Relaxed structures: BeAl2Te3Se

A uniaxial stress strained BeAl2Te3Se along [100]. Positive strain is tensile. Indices refer to the conventional cell of the ordered crystal (P1). On the tetragonal axes of the simpler crystal in which Se and Te aren't told apart, [100] is of the type <100>. The atoms and the rest of the lattice relaxed, so that the only stress is the imposed one.

BeAl2Te3Se (P1), relaxed in LDA (VASP):
7
Lattice="-2.733 5.6859 2.8628 2.8492 5.6594 -2.8153 -2.9251 -5.6828 -2.8595" pbc="T T T"
Te -1.31 -1.51 -4.238
Al -0.087 2.889 -2.889
Al -2.925 -0.048 -2.758
Te -1.313 7.131 -1.587
Te -1.453 1.452 -1.2
Be -5.573 -0.048 -0.057
Se -1.491 4.275 1.449

BeAl2Te3Se (P1), -3% uniaxial strain along [100], relaxed in r2SCAN (our DFT code):
7
Lattice="-2.6983 5.8557 2.9607 2.8134 5.8139 -2.8821 -2.8921 -5.8527 -2.961" pbc="T T T"
Te -1.328 -1.54 -4.393
Al -0.081 2.962 -2.967
Al -2.893 -0.071 -2.851
Te -1.312 7.31 -1.564
Te -1.43 1.455 -1.305
Be -5.509 -0.035 -0.056
Se -1.437 4.435 1.547

BeAl2Te3Se (P1), -3% uniaxial strain along [100], relaxed in PBEsol (our DFT code):
7
Lattice="-2.6757 5.7898 2.9296 2.7804 5.7471 -2.8577 -2.8524 -5.7826 -2.9244" pbc="T T T"
Te -1.268 -1.537 -4.324
Al -0.081 2.928 -2.94
Al -2.861 -0.066 -2.816
Te -1.274 7.252 -1.59
Te -1.43 1.461 -1.246
Be -5.443 -0.032 -0.049
Se -1.476 4.36 1.504

BeAl2Te3Se (P1), -3% uniaxial strain along [100], relaxed in LDA (VASP):
7
Lattice="-2.6613 5.75 2.9097 2.7591 5.707 -2.8429 -2.8273 -5.7399 -2.9013" pbc="T T T"
Te -1.248 -1.526 -4.29
Al -0.083 2.909 -2.924
Al -2.842 -0.064 -2.794
Te -1.261 7.209 -1.589
Te -1.421 1.457 -1.228
Be -5.402 -0.03 -0.047
Se -1.479 4.325 1.488

BeAl2Te3Se (P1), -1.5% uniaxial strain along [100], relaxed in r2SCAN (our DFT code):
7
Lattice="-2.7358 5.8242 2.9383 2.8591 5.7898 -2.8684 -2.941 -5.8243 -2.9407" pbc="T T T"
Te -1.36 -1.532 -4.367
Al -0.082 2.952 -2.95
Al -2.936 -0.063 -2.833
Te -1.339 7.271 -1.563
Te -1.445 1.453 -1.292
Be -5.595 -0.044 -0.06
Se -1.444 4.411 1.529

BeAl2Te3Se (P1), -1.5% uniaxial strain along [100], relaxed in PBEsol (our DFT code):
7
Lattice="-2.7121 5.7569 2.9062 2.8256 5.7222 -2.8437 -2.9015 -5.753 -2.9034" pbc="T T T"
Te -1.3 -1.529 -4.298
Al -0.083 2.918 -2.922
Al -2.903 -0.057 -2.798
Te -1.3 7.212 -1.589
Te -1.446 1.459 -1.232
Be -5.529 -0.041 -0.054
Se -1.482 4.335 1.484

BeAl2Te3Se (P1), -1.5% uniaxial strain along [100], relaxed in LDA (VASP):
7
Lattice="-2.6975 5.7161 2.8853 2.804 5.6816 -2.8292 -2.876 -5.7092 -2.8793" pbc="T T T"
Te -1.279 -1.517 -4.263
Al -0.085 2.899 -2.907
Al -2.883 -0.056 -2.776
Te -1.287 7.169 -1.589
Te -1.437 1.455 -1.213
Be -5.487 -0.038 -0.052
Se -1.486 4.298 1.467

BeAl2Te3Se (P1), +1.5% uniaxial strain along [100], relaxed in r2SCAN (our DFT code):
7
Lattice="-2.8099 5.7691 2.8976 2.9516 5.7492 -2.8421 -3.0399 -5.7767 -2.904" pbc="T T T"
Te -1.425 -1.518 -4.32
Al -0.084 2.933 -2.918
Al -3.021 -0.047 -2.802
Te -1.393 7.202 -1.558
Te -1.477 1.446 -1.269
Be -5.769 -0.063 -0.069
Se -1.455 4.371 1.497

BeAl2Te3Se (P1), +1.5% uniaxial strain along [100], relaxed in PBEsol (our DFT code):
7
Lattice="-2.7833 5.7004 2.8629 2.9175 5.6816 -2.8157 -3.0012 -5.7049 -2.8657" pbc="T T T"
Te -1.365 -1.515 -4.25
Al -0.085 2.9 -2.888
Al -2.987 -0.042 -2.765
Te -1.354 7.141 -1.585
Te -1.477 1.452 -1.208
Be -5.702 -0.06 -0.065
Se -1.491 4.293 1.45

BeAl2Te3Se (P1), +1.5% uniaxial strain along [100], relaxed in LDA (VASP):
7
Lattice="-2.7679 5.659 2.8415 2.8952 5.6406 -2.8011 -2.9753 -5.6605 -2.8411" pbc="T T T"
Te -1.343 -1.504 -4.215
Al -0.088 2.881 -2.872
Al -2.967 -0.04 -2.743
Te -1.34 7.097 -1.585
Te -1.469 1.449 -1.189
Be -5.659 -0.058 -0.063
Se -1.495 4.256 1.433

BeAl2Te3Se (P1), +3% uniaxial strain along [100], relaxed in r2SCAN (our DFT code):
7
Lattice="-2.8465 5.7454 2.8791 2.9983 5.7327 -2.8292 -3.0897 -5.7574 -2.8876" pbc="T T T"
Te -1.459 -1.512 -4.299
Al -0.085 2.925 -2.902
Al -3.064 -0.04 -2.788
Te -1.421 7.17 -1.555
Te -1.492 1.442 -1.26
Be -5.855 -0.073 -0.073
Se -1.458 4.355 1.484

BeAl2Te3Se (P1), +3% uniaxial strain along [100], relaxed in PBEsol (our DFT code):
7
Lattice="-2.8181 5.6771 2.8431 2.964 5.6662 -2.8016 -3.0519 -5.6867 -2.8489" pbc="T T T"
Te -1.399 -1.51 -4.228
Al -0.086 2.893 -2.871
Al -3.029 -0.035 -2.751
Te -1.381 7.11 -1.583
Te -1.492 1.449 -1.198
Be -5.788 -0.071 -0.07
Se -1.493 4.278 1.436

BeAl2Te3Se (P1), +3% uniaxial strain along [100], relaxed in LDA (VASP):
7
Lattice="-2.802 5.6359 2.8213 2.9416 5.6256 -2.7867 -3.0261 -5.6427 -2.8242" pbc="T T T"
Te -1.376 -1.499 -4.193
Al -0.088 2.874 -2.855
Al -3.008 -0.034 -2.728
Te -1.366 7.066 -1.582
Te -1.485 1.445 -1.178
Be -5.744 -0.069 -0.068
Se -1.497 4.241 1.418

BeAl2Te3Se (P1), +3% uniaxial strain along [100], other dimensions held, relaxed in r2SCAN (our DFT code):
7
Lattice="-2.8563 5.7953 2.9171 2.9924 5.7684 -2.8551 -3.0799 -5.7991 -2.9216" pbc="T T T"
Te -1.463 -1.519 -4.351
Al -0.085 2.943 -2.931
Al -3.064 -0.044 -2.818
Te -1.433 7.222 -1.551
Se -4.538 -1.399 -1.402
Te -1.488 1.444 -1.288
Be -5.854 -0.062 -0.068

BeAl2Te3Se (P1), +3% uniaxial strain along [100], other dimensions held, relaxed in PBEsol (our DFT code):
7
Lattice="-2.8304 5.7271 2.8839 2.9575 5.7003 -2.8297 -3.0396 -5.727 -2.8838" pbc="T T T"
Te -1.401 -1.515 -4.282
Al -0.086 2.909 -2.902
Al -3.029 -0.039 -2.783
Te -1.395 7.162 -1.579
Te -1.489 1.449 -1.226
Be -5.787 -0.059 -0.063
Se -1.495 4.324 1.475

BeAl2Te3Se (P1), +3% uniaxial strain along [100], other dimensions held, relaxed in LDA (VASP):
7
Lattice="-2.815 5.6862 2.8632 2.9349 5.6595 -2.8156 -3.0132 -5.683 -2.8598" pbc="T T T"
Te -1.378 -1.505 -4.247
Al -0.088 2.889 -2.886
Al -3.008 -0.037 -2.761
Te -1.381 7.118 -1.579
Te -1.481 1.446 -1.207
Be -5.743 -0.056 -0.061
Se -1.498 4.288 1.458
